Relaxed crystal structures

Mg3GeO5 (P63mc), relaxed in r2SCAN:
{"group": "P6_3mc", "cell": {"a": 6.771, "c": 5.123}, "sites": [["Mg", "6c", 0.1395, 0.8605, 0], ["Ge", "2b", "1/3", "2/3", 0.4717], ["O", "2a", 0, 0, 0.2737], ["O", "2b", "1/3", "2/3", 0.1245], ["O", "6c", 0.1948, 0.8052, 0.5934]]}

Mg3SiO5 (P63mc), relaxed in r2SCAN:
{"group": "P6_3mc", "cell": {"a": 6.622, "c": 5.052}, "sites": [["Mg", "6c", 0.1423, 0.8577, 0], ["Si", "2b", "1/3", "2/3", 0.4689], ["O", "2a", 0, 0, 0.2699], ["O", "2b", "1/3", "2/3", 0.1404], ["O", "6c", 0.2011, 0.7989, 0.5816]]}
